Relaxed surfaces of BiGe3Th4 (Pmmm)

Miller indices refer to the conventional cell with roughly a = 4.4 Å, b = 8.7 Å, c = 6.2 Å. A slab's termination, or an adsorbate's site, needn't be the most stable one. Unless it was free, the lattice is the bulk crystal's, which may come from another functional.

A (001) slab (3 Bi, 9 Ge and 12 Th atoms), relaxed in r2SCAN+rVV10 with the first 8 atoms held:
24
Lattice="4.345 0 0 0 8.7781 0 0 0 31.0876" pbc="T T F"
Th 0 0 13.997
Ge 2.173 2.191 13.997
Th 0 4.389 13.997
Ge 2.173 6.587 13.997
Bi 0 0 17.091
Th 2.173 2.363 17.091
Ge 0 4.389 17.091
Th 2.173 6.415 17.091
Th 0 0 7.778
Ge 2.173 2.184 7.861
Ge 2.173 6.594 7.861
Th 0 4.389 7.998
Bi 0 0 10.853
Th 2.173 2.348 10.945
Ge 0 4.389 10.935
Th 2.173 6.43 10.945
Ge 2.173 2.172 20.144
Th 0 4.389 20.125
Ge 2.173 6.606 20.144
Th 0 0 20.248
Th 2.173 2.347 23.049
Th 2.173 6.431 23.049
Ge 0 4.389 23.208
Bi 0 0 23.63

A (120) slab (4 Bi, 12 Ge and 16 Th atoms), relaxed in r2SCAN+rVV10:
32
Lattice="6.187 0 0 0 12.352 0 0 0 25.1208" pbc="T T F"
Bi 0 3.061 7.509
Ge 0 9.249 7.893
Th 0 12.193 7.9
Ge 3.094 6.172 7.981
Ge 3.094 12.319 7.959
Th 3.094 3.096 8.147
Th 0 6.254 8.145
Th 3.094 9.224 8.129
Th 0 9.13 10.909
Bi 0 0.007 11.014
Th 3.094 0.001 11.011
Th 3.094 6.174 11.037
Ge 3.094 3.082 11.051
Th 0 3.224 11.066
Ge 0 6.176 11.064
Ge 3.094 9.272 11.069
Ge 3.094 0.024 14.052
Ge 0 3.119 14.057
Th 3.094 3.121 14.083
Th 0 6.071 14.055
Ge 3.094 6.213 14.07
Bi 0 9.289 14.107
Th 3.094 9.294 14.109
Th 0 0.165 14.212
Th 3.094 0.071 16.992
Th 0 3.041 16.976
Th 3.094 6.199 16.973
Ge 3.094 3.123 17.139
Ge 0 0.047 17.228
Ge 3.094 9.329 17.162
Th 0 9.454 17.22
Bi 0 6.234 17.612

A (010) slab (4 Bi, 12 Ge and 16 Th atoms), relaxed in r2SCAN+rVV10:
32
Lattice="6.187 0 0 0 8.6901 0 0 0 33.1762" pbc="T T F"
Bi 0 0 7.596
Th 3.094 0 8.224
Ge 3.094 2.169 10.071
Ge 3.094 6.521 10.071
Th 0 2.088 10.171
Th 0 6.602 10.171
Ge 0 4.345 12.107
Ge 0 0 12.209
Th 3.094 4.345 12.196
Th 3.094 0 12.27
Th 0 2.198 14.222
Th 0 6.492 14.222
Ge 3.094 2.176 14.411
Ge 3.094 6.514 14.411
Bi 0 0 16.563
Th 3.094 0 16.604
Bi 0 4.345 16.613
Th 3.094 4.345 16.572
Ge 3.094 2.169 18.765
Ge 3.094 6.521 18.765
Th 0 2.147 18.954
Th 0 6.543 18.954
Th 3.094 4.345 20.906
Th 3.094 0 20.98
Ge 0 4.345 20.967
Ge 0 0 21.069
Th 0 2.257 23.005
Th 0 6.433 23.005
Ge 3.094 2.176 23.105
Ge 3.094 6.514 23.105
Th 3.094 4.345 24.952
Bi 0 4.345 25.58

A (001) slab (2 Bi, 6 Ge and 8 Th atoms), relaxed in RPBE with the first 8 atoms held:
16
Lattice="4.3828 0 0 0 8.868 0 0 0 24.9881" pbc="T T F"
Bi 0 0 10.933
Th 2.191 2.392 10.933
Ge 0 4.434 10.933
Th 2.191 6.476 10.933
Th 0 0 14.055
Ge 2.191 2.216 14.055
Th 0 4.434 14.055
Ge 2.191 6.652 14.055
Th 0 0 7.823
Ge 2.191 2.206 7.798
Ge 2.191 6.662 7.798
Th 0 4.434 7.989
Th 2.191 2.371 16.97
Th 2.191 6.497 16.97
Ge 0 4.434 17.182
Bi 0 0 17.534

A (001) slab (2 Bi, 6 Ge and 8 Th atoms), relaxed in RPBE with the first 8 atoms held:
16
Lattice="4.3828 0 0 0 8.868 0 0 0 24.9881" pbc="T T F"
Ge 2.191 2.206 6.548
Ge 2.191 6.662 6.548
Th 0 0 6.573
Th 0 4.434 6.739
Bi 0 0 9.683
Th 2.191 2.392 9.683
Ge 0 4.434 9.683
Th 2.191 6.476 9.683
Ge 2.191 2.198 12.735
Ge 2.191 6.67 12.735
Th 0 4.434 12.766
Th 0 0 12.888
Th 2.191 2.375 15.671
Th 2.191 6.493 15.671
Ge 0 4.434 15.893
Bi 0 0 16.317

A (001) slab (2 Bi, 6 Ge and 8 Th atoms), relaxed in RPBE with the first 8 atoms held:
16
Lattice="4.3828 0 0 0 8.868 0 0 0 24.9881" pbc="T T F"
Bi 0 0 6.204
Ge 0 4.434 6.556
Th 2.191 2.371 6.768
Th 2.191 6.497 6.768
Th 0 0 9.683
Ge 2.191 2.216 9.683
Th 0 4.434 9.683
Ge 2.191 6.652 9.683
Ge 0 4.434 12.745
Bi 0 0 12.829
Th 2.191 2.387 12.79
Th 2.191 6.481 12.79
Th 0 4.434 15.707
Th 0 0 15.93
Ge 2.191 2.208 15.931
Ge 2.191 6.66 15.931

A (001) slab with N added as an adsorbate (4 Bi, 12 Ge, 1 N and 16 Th atoms), relaxed in RPBE with the first 16 atoms held:
33
Lattice="8.7656 0 0 0 8.868 0 0 0 24.9881" pbc="T T F"
Bi 0 0 6.204
Bi 4.383 0 6.204
Ge 0 4.434 6.556
Ge 4.383 4.434 6.556
Th 2.191 2.371 6.768
Th 6.574 2.371 6.768
Th 2.191 6.497 6.768
Th 6.574 6.497 6.768
Th 0 0 9.683
Th 4.383 0 9.683
Ge 2.191 2.216 9.683
Ge 6.574 2.216 9.683
Th 0 4.434 9.683
Th 4.383 4.434 9.683
Ge 2.191 6.652 9.683
Ge 6.574 6.652 9.683
Th 2.191 2.376 12.734
Ge 4.395 4.416 12.735
Ge 8.754 4.416 12.735
Th 6.574 2.358 12.787
Th 2.191 6.465 12.774
Th 6.574 6.486 12.779
Bi 0.009 8.86 12.867
Bi 4.374 8.86 12.867
Th 4.499 4.473 15.72
Th 8.65 4.473 15.72
Ge 2.191 6.428 15.801
Ge 6.574 2.178 15.905
Ge 2.191 2.486 16.003
Ge 6.574 6.699 15.954
Th 0.195 0.031 16.053
Th 4.188 0.031 16.053
N 2.191 0.646 16.802

A (001) slab with N added as an adsorbate (4 Bi, 12 Ge, 1 N and 16 Th atoms), relaxed in RPBE with the first 16 atoms held:
33
Lattice="8.7656 0 0 0 8.868 0 0 0 24.9881" pbc="T T F"
Ge 2.191 2.206 6.548
Ge 6.574 2.206 6.548
Ge 2.191 6.662 6.548
Ge 6.574 6.662 6.548
Th 0 0 6.573
Th 4.383 0 6.573
Th 0 4.434 6.739
Th 4.383 4.434 6.739
Bi 0 0 9.683
Bi 4.383 0 9.683
Th 2.191 2.392 9.683
Th 6.574 2.392 9.683
Ge 0 4.434 9.683
Ge 4.383 4.434 9.683
Th 2.191 6.476 9.683
Th 6.574 6.476 9.683
Ge 6.585 2.186 12.72
Th 0.02 4.434 12.737
Th 4.387 4.434 12.748
Ge 6.585 6.682 12.72
Ge 2.188 2.211 12.775
Ge 2.188 6.657 12.775
Th 0.02 0 12.877
Th 4.37 0 12.883
Th 6.525 2.257 15.665
Ge 4.592 4.434 15.743
Th 6.525 6.612 15.665
Th 2.177 2.515 15.839
Th 2.177 6.354 15.84
Ge 8.517 4.435 15.944
Bi 0.045 0 16.296
Bi 4.316 0.001 16.381
N 1.563 4.434 16.726
